Relaxed structures: Rb2AgAuH6

Films of Rb2AgAuH6 with (100) faces were cut to different thicknesses. Each has the bulk's composition, and bare surfaces. Indices refer to the conventional cell of the ordered crystal (I4/mmm). The in-plane lattice was held at the bulk's, and all atoms relaxed.

The (100) surface of Rb2AgAuH6 (I4/mmm), 5.8 Å film, relaxed in HSE06:
20
Lattice="6.085 0 0 0 9.2347 0 0 0 18.2698" pbc="T T F"
H 1.904 0 6.504
H 4.181 0 6.504
Rb 0 2.226 7.626
Rb 0 7.009 7.626
Au 3.042 0 7.668
H 3.042 2.919 7.673
Ag 3.042 4.617 7.717
H 3.042 6.316 7.673
H 1.877 0 8.829
H 4.208 0 8.829
H 1.165 4.617 9.441
H 4.919 4.617 9.441
Ag 0 0 10.553
H 0 1.698 10.596
Rb 3.042 2.392 10.643
Au 0 4.617 10.601
Rb 3.042 6.843 10.643
H 0 7.536 10.596
H 1.138 4.617 11.766
H 4.947 4.617 11.766

The (100) surface of Rb2AgAuH6 (I4/mmm), 5.8 Å film, relaxed in PBEsol:
20
Lattice="5.8253 0 0 0 8.9279 0 0 0 18.2698" pbc="T T F"
H 1.774 0 6.6
H 4.051 0 6.6
Rb 0 2.207 7.576
Rb 0 6.721 7.576
Au 2.913 0 7.776
H 2.913 2.771 7.787
H 2.913 6.157 7.787
Ag 2.913 4.464 7.924
H 1.722 0 8.946
H 4.103 0 8.946
H 1.19 4.464 9.324
H 4.635 4.464 9.324
Ag 0 0 10.346
H 0 1.693 10.482
Au 0 4.464 10.494
H 0 7.234 10.482
Rb 2.913 2.257 10.694
Rb 2.913 6.671 10.694
H 1.139 4.464 11.67
H 4.687 4.464 11.67

The (100) surface of Rb2AgAuH6 (I4/mmm), 5.8 Å film, relaxed in r2SCAN:
20
Lattice="5.9516 0 0 0 9.1376 0 0 0 18.2698" pbc="T T F"
H 1.837 0 6.559
H 4.115 0 6.559
Rb 0 2.236 7.6
Rb 0 6.901 7.6
Au 2.976 0 7.726
H 2.976 2.879 7.723
H 2.976 6.259 7.723
Ag 2.976 4.569 7.818
H 1.802 0 8.888
H 4.15 0 8.888
H 1.174 4.569 9.382
H 4.778 4.569 9.382
Ag 0 0 10.452
H 0 1.69 10.547
Au 0 4.569 10.544
H 0 7.447 10.547
Rb 2.976 2.332 10.67
Rb 2.976 6.805 10.67
H 1.139 4.569 11.711
H 4.813 4.569 11.711

The (100) surface of Rb2AgAuH6 (I4/mmm), 8.7 Å film, relaxed in HSE06:
30
Lattice="6.085 0 0 0 9.2347 0 0 0 21.1828" pbc="T T F"
H 1.906 0 6.376
H 4.178 0 6.376
Au 3.042 0 7.541
Rb 0 2.215 7.574
H 3.042 2.92 7.626
H 3.042 6.314 7.626
Rb 0 7.02 7.574
Ag 3.042 4.617 7.677
H 1.875 0 8.699
H 4.21 0 8.699
H 1.159 4.617 9.428
H 4.926 4.617 9.428
Ag 0 0 10.591
H 0 1.71 10.591
Rb 3.042 2.273 10.591
Au 0 4.617 10.591
Rb 3.042 6.962 10.591
H 0 7.524 10.591
H 1.159 4.617 11.755
H 4.926 4.617 11.755
H 1.875 0 12.484
H 4.21 0 12.484
Ag 3.042 4.617 13.506
Au 3.042 0 13.642
Rb 0 2.215 13.608
H 3.042 2.92 13.556
H 3.042 6.314 13.556
Rb 0 7.02 13.608
H 1.906 0 14.806
H 4.178 0 14.806

The (100) surface of Rb2AgAuH6 (I4/mmm), 8.7 Å film, relaxed in PBEsol:
30
Lattice="5.8253 0 0 0 8.9279 0 0 0 21.1828" pbc="T T F"
H 1.775 0 6.515
H 4.05 0 6.515
Rb 0 2.174 7.626
Rb 0 6.754 7.626
Au 2.913 0 7.69
H 2.913 2.775 7.756
H 2.913 6.153 7.756
Ag 2.913 4.464 7.892
H 1.728 0 8.858
H 4.097 0 8.858
H 1.182 4.464 9.409
H 4.644 4.464 9.409
Ag 0 0 10.591
H 0 1.709 10.591
Rb 2.913 2.178 10.591
Au 0 4.464 10.591
Rb 2.913 6.75 10.591
H 0 7.219 10.591
H 1.182 4.464 11.774
H 4.644 4.464 11.774
H 1.728 0 12.325
H 4.097 0 12.325
Ag 2.913 4.464 13.291
H 2.913 2.775 13.426
H 2.913 6.153 13.426
Au 2.913 0 13.492
Rb 0 2.174 13.557
Rb 0 6.754 13.557
H 1.775 0 14.668
H 4.05 0 14.668

The (100) surface of Rb2AgAuH6 (I4/mmm), 8.7 Å film, relaxed in r2SCAN:
30
Lattice="5.9516 0 0 0 9.1376 0 0 0 21.1828" pbc="T T F"
H 1.838 0 6.45
H 4.114 0 6.45
Au 2.976 0 7.615
Rb 0 2.213 7.597
Rb 0 6.924 7.597
H 2.976 2.881 7.684
H 2.976 6.256 7.684
Ag 2.976 4.569 7.78
H 1.804 0 8.776
H 4.147 0 8.776
H 1.167 4.569 9.423
H 4.785 4.569 9.423
Ag 0 0 10.591
H 0 1.705 10.591
Rb 2.976 2.24 10.591
Au 0 4.569 10.591
Rb 2.976 6.898 10.591
H 0 7.432 10.591
H 1.167 4.569 11.76
H 4.785 4.569 11.76
H 1.804 0 12.407
H 4.147 0 12.407
Ag 2.976 4.569 13.403
H 2.976 2.881 13.499
H 2.976 6.256 13.499
Au 2.976 0 13.567
Rb 0 2.213 13.585
Rb 0 6.924 13.585
H 1.838 0 14.733
H 4.114 0 14.733

The (100) surface of Rb2AgAuH6 (I4/mmm), 11.7 Å film, relaxed in HSE06:
40
Lattice="6.085 0 0 0 9.2347 0 0 0 24.0957" pbc="T T F"
H 1.906 0 6.336
H 4.179 0 6.336
Au 3.042 0 7.5
Rb 0 2.209 7.513
Rb 0 7.025 7.513
H 3.042 2.92 7.57
Ag 3.042 4.617 7.621
H 3.042 6.315 7.57
H 1.877 0 8.659
H 4.208 0 8.659
H 1.158 4.617 9.328
H 4.927 4.617 9.328
Ag 0 0 10.542
H 0 1.709 10.534
Rb 3.042 2.287 10.538
Au 0 4.617 10.49
Rb 3.042 6.948 10.538
H 0 7.525 10.534
H 1.161 4.617 11.65
H 4.924 4.617 11.65
H 1.882 0 12.445
H 4.203 0 12.445
Au 3.042 0 13.606
Rb 0 2.331 13.558
H 3.042 2.908 13.562
Ag 3.042 4.617 13.553
H 3.042 6.327 13.562
Rb 0 6.904 13.558
H 1.884 0 14.768
H 4.201 0 14.768
H 1.166 4.617 15.437
H 4.919 4.617 15.437
Ag 0 0 16.475
H 0 1.697 16.526
H 0 7.537 16.526
Rb 3.042 2.408 16.582
Au 0 4.617 16.595
Rb 3.042 6.827 16.582
H 1.137 4.617 17.759
H 4.948 4.617 17.759

The (100) surface of Rb2AgAuH6 (I4/mmm), 11.7 Å film, relaxed in PBEsol:
40
Lattice="5.8253 0 0 0 8.9279 0 0 0 24.0957" pbc="T T F"
H 1.774 0 6.554
H 4.051 0 6.554
Rb 0 2.178 7.601
Rb 0 6.75 7.601
Au 2.913 0 7.73
H 2.913 2.773 7.763
H 2.913 6.155 7.763
Ag 2.913 4.464 7.899
H 1.726 0 8.898
H 4.099 0 8.898
H 1.185 4.464 9.342
H 4.64 4.464 9.342
Ag 0 0 10.53
H 0 1.706 10.548
Au 0 4.464 10.52
H 0 7.222 10.548
Rb 2.913 2.206 10.634
Rb 2.913 6.722 10.634
H 1.173 4.464 11.699
H 4.652 4.464 11.699
H 1.739 0 12.397
H 4.086 0 12.397
Rb 0 2.258 13.461
H 2.913 2.758 13.547
H 2.913 6.17 13.547
Rb 0 6.67 13.461
Au 2.913 0 13.576
Ag 2.913 4.464 13.566
H 1.727 0 14.754
H 4.098 0 14.754
H 1.187 4.464 15.197
H 4.639 4.464 15.197
Ag 0 0 16.196
H 0 1.691 16.333
H 0 7.237 16.333
Au 0 4.464 16.365
Rb 2.913 2.286 16.495
Rb 2.913 6.642 16.495
H 1.138 4.464 17.541
H 4.687 4.464 17.541

The (100) surface of Rb2AgAuH6 (I4/mmm), 11.7 Å film, relaxed in r2SCAN:
40
Lattice="5.9516 0 0 0 9.1376 0 0 0 24.0957" pbc="T T F"
H 1.837 0 6.446
H 4.114 0 6.446
Au 2.976 0 7.612
Rb 0 2.212 7.555
Rb 0 6.925 7.555
H 2.976 2.881 7.655
H 2.976 6.257 7.655
Ag 2.976 4.569 7.753
H 1.804 0 8.773
H 4.147 0 8.773
H 1.169 4.569 9.337
H 4.783 4.569 9.337
Ag 0 0 10.54
H 0 1.703 10.544
Au 0 4.569 10.503
H 0 7.434 10.544
Rb 2.976 2.26 10.584
Rb 2.976 6.878 10.584
H 1.165 4.569 11.669
H 4.787 4.569 11.669
H 1.811 0 12.426
H 4.14 0 12.426
Rb 0 2.309 13.512
Rb 0 6.829 13.512
Au 2.976 0 13.592
H 2.976 2.865 13.551
Ag 2.976 4.569 13.556
H 2.976 6.272 13.551
H 1.807 0 14.759
H 4.144 0 14.759
H 1.171 4.569 15.323
H 4.78 4.569 15.323
Ag 0 0 16.342
H 0 1.688 16.44
H 0 7.449 16.44
Rb 2.976 2.356 16.541
Au 0 4.569 16.483
Rb 2.976 6.781 16.541
H 1.139 4.569 17.65
H 4.813 4.569 17.65
